Relaxed surfaces of NiFe2 (P-3m1)

Miller indices refer to the conventional cell with roughly a = 4.0 Å, c = 2.5 Å. A slab's termination, or an adsorbate's site, needn't be the most stable one. Unless it was free, the lattice is the bulk crystal's, which may come from another functional.

A (01-11) slab (12 Fe and 6 Ni atoms, net moment 39.2 μB), relaxed in r2SCAN:
18
Lattice="4.0185 0 0 -2.0092 4.2613 0 0 0 24.1909" pbc="T T F"
Fe 2.009 2.772 7.044
Fe 2.009 0.004 7.051
Ni 0 1.373 7.171
Fe 2.009 1.424 9.061
Ni 0 2.876 9.077
Fe 2.009 4.247 9.085
Fe 0 1.413 11.086
Fe 2.009 2.83 11.094
Ni 0 4.254 11.096
Ni 2.009 1.419 13.095
Fe 0 2.843 13.097
Fe 2.009 4.26 13.105
Fe 0 1.426 15.106
Ni 2.009 2.797 15.114
Fe 0 4.249 15.13
Ni 0 0.038 17.02
Fe 2.009 1.408 17.14
Fe 0 2.901 17.146

A (11-20) slab (12 Fe and 6 Ni atoms, net moment 38.7 μB), relaxed in r2SCAN:
18
Lattice="2.4592 0 0 0 6.9602 0 0 0 24.1862" pbc="T T F"
Fe 1.634 2.309 7.065
Fe 0.825 4.651 7.065
Ni 0 0 7.202
Fe 0.849 1.182 9.078
Ni 0 3.48 9.064
Fe 1.611 5.779 9.078
Ni 0 0 11.075
Fe 1.637 2.324 11.096
Fe 0.822 4.636 11.096
Fe 0.822 1.156 13.091
Ni 0 3.48 13.111
Fe 1.637 5.804 13.091
Ni 0 0 15.122
Fe 1.611 2.299 15.108
Fe 0.849 4.662 15.108
Ni 0 3.48 16.984
Fe 0.825 1.171 17.121
Fe 1.634 5.789 17.121

A (0001) slab (10 Fe and 5 Ni atoms, net moment 33.3 μB), relaxed in r2SCAN:
15
Lattice="4.0185 0 0 -2.0092 3.4801 0 0 0 25.6274" pbc="T T F"
Fe 2.009 1.16 7.184
Ni 0 0 7.962
Fe 0 2.32 8.589
Fe 2.009 1.16 9.502
Ni 0 0 10.386
Fe 0 2.32 11.167
Fe 2.009 1.16 12.004
Ni 0 0 12.814
Fe 0 2.32 13.623
Fe 2.009 1.16 14.46
Ni 0 0 15.241
Fe 0 2.32 16.126
Fe 2.009 1.16 17.038
Ni 0 0 17.666
Fe 0 2.32 18.443

A (10-10) slab (8 Fe and 4 Ni atoms, net moment 25.8 μB), relaxed in r2SCAN:
12
Lattice="2.4592 0 0 0 4.0185 0 0 0 26.9003" pbc="T T F"
Fe 1.477 0 7.198
Ni 0.063 2.009 8.188
Fe 0.828 0 9.415
Fe 1.669 2.009 10.534
Ni 2.454 0 11.722
Fe 0.834 2.009 12.861
Fe 1.625 0 14.04
Ni 0.006 2.009 15.178
Fe 0.791 0 16.366
Fe 1.631 2.009 17.485
Ni 2.396 0 18.712
Fe 0.982 2.009 19.702

A (21-30) slab (16 Fe and 8 Ni atoms, net moment 51.7 μB), relaxed in r2SCAN:
24
Lattice="2.4592 0 0 0 10.6319 0 0 0 24.2244" pbc="T T F"
Fe 1.428 9.885 7.29
Ni 2.403 7.635 7.68
Fe 0.835 5.328 7.916
Fe 1.664 2.989 8.301
Ni 0.105 0.781 8.826
Fe 0.778 9.094 9.373
Fe 1.589 6.779 9.732
Ni 0.029 4.536 10.079
Fe 0.927 2.31 10.512
Fe 1.675 0.027 11.025
Ni 2.367 8.313 11.519
Fe 0.783 6.056 11.921
Fe 1.676 3.817 12.303
Ni 0.092 1.559 12.706
Fe 0.784 9.845 13.2
Fe 1.532 7.562 13.712
Ni 2.43 5.336 14.146
Fe 0.87 3.094 14.493
Fe 1.681 0.778 14.852
Ni 2.354 9.092 15.398
Fe 0.795 6.884 15.924
Fe 1.624 4.544 16.308
Ni 0.056 2.238 16.544
Fe 1.031 10.619 16.934

A (02-21) slab (16 Fe and 8 Ni atoms, net moment 51.8 μB), relaxed in r2SCAN:
24
Lattice="4.0185 0 0 -2.0092 6.0251 0 0 0 25.0235" pbc="T T F"
Fe 2.009 1.276 7.225
Ni 2.009 5.949 7.755
Fe 0 4.672 7.944
Fe 2.009 3.374 8.544
Ni 0 2.076 8.781
Fe 2.009 0.643 9.45
Fe 2.009 5.324 9.971
Ni 0 4.017 10.351
Fe 2.009 2.669 10.837
Fe 0 1.352 11.285
Ni 0 6.012 11.827
Fe 2.009 4.687 12.307
Fe 0 3.34 12.716
Ni 2.009 2.015 13.196
Fe 0 0.65 13.739
Fe 0 5.358 14.187
Ni 2.009 4.01 14.673
Fe 0 2.704 15.053
Fe 2.009 1.359 15.573
Ni 2.009 5.951 16.242
Fe 0 4.653 16.479
Fe 2.009 3.355 17.079
Ni 0 2.078 17.268
Fe 2.009 0.726 17.799

A (12-31) slab (18 Fe and 9 Ni atoms, net moment 59.2 μB), relaxed in r2SCAN:
27
Lattice="4.7112 0 0 -0.8535 6.2936 0 0 0 23.4242" pbc="T T F"
Fe 0.789 1.284 7.117
Fe 3.332 5.423 7.125
Ni 2.065 3.346 7.311
Ni 0.866 5.288 8.14
Fe 3.021 1.07 8.169
Fe -0.393 3.181 8.163
Ni 0.427 0.698 9.378
Fe 3.004 4.878 9.379
Fe 1.698 2.761 9.467
Fe 2.577 0.353 10.523
Fe 0.436 4.564 10.53
Ni 3.868 2.45 10.554
Fe 4.705 0.003 11.686
Fe 1.296 2.089 11.738
Ni 2.574 4.193 11.712
Fe 3.424 1.739 12.902
Fe 0.001 3.822 12.894
Ni 1.28 5.935 12.87
Ni 0.863 1.394 14.046
Fe 2.144 3.507 14.045
Fe 3.45 5.624 13.957
Fe 2.981 1.022 15.255
Ni 4.282 3.098 15.284
Fe 0.83 5.204 15.261
Ni 3.083 5.04 16.113
Fe 0.502 0.808 16.307
Fe 1.816 2.962 16.3
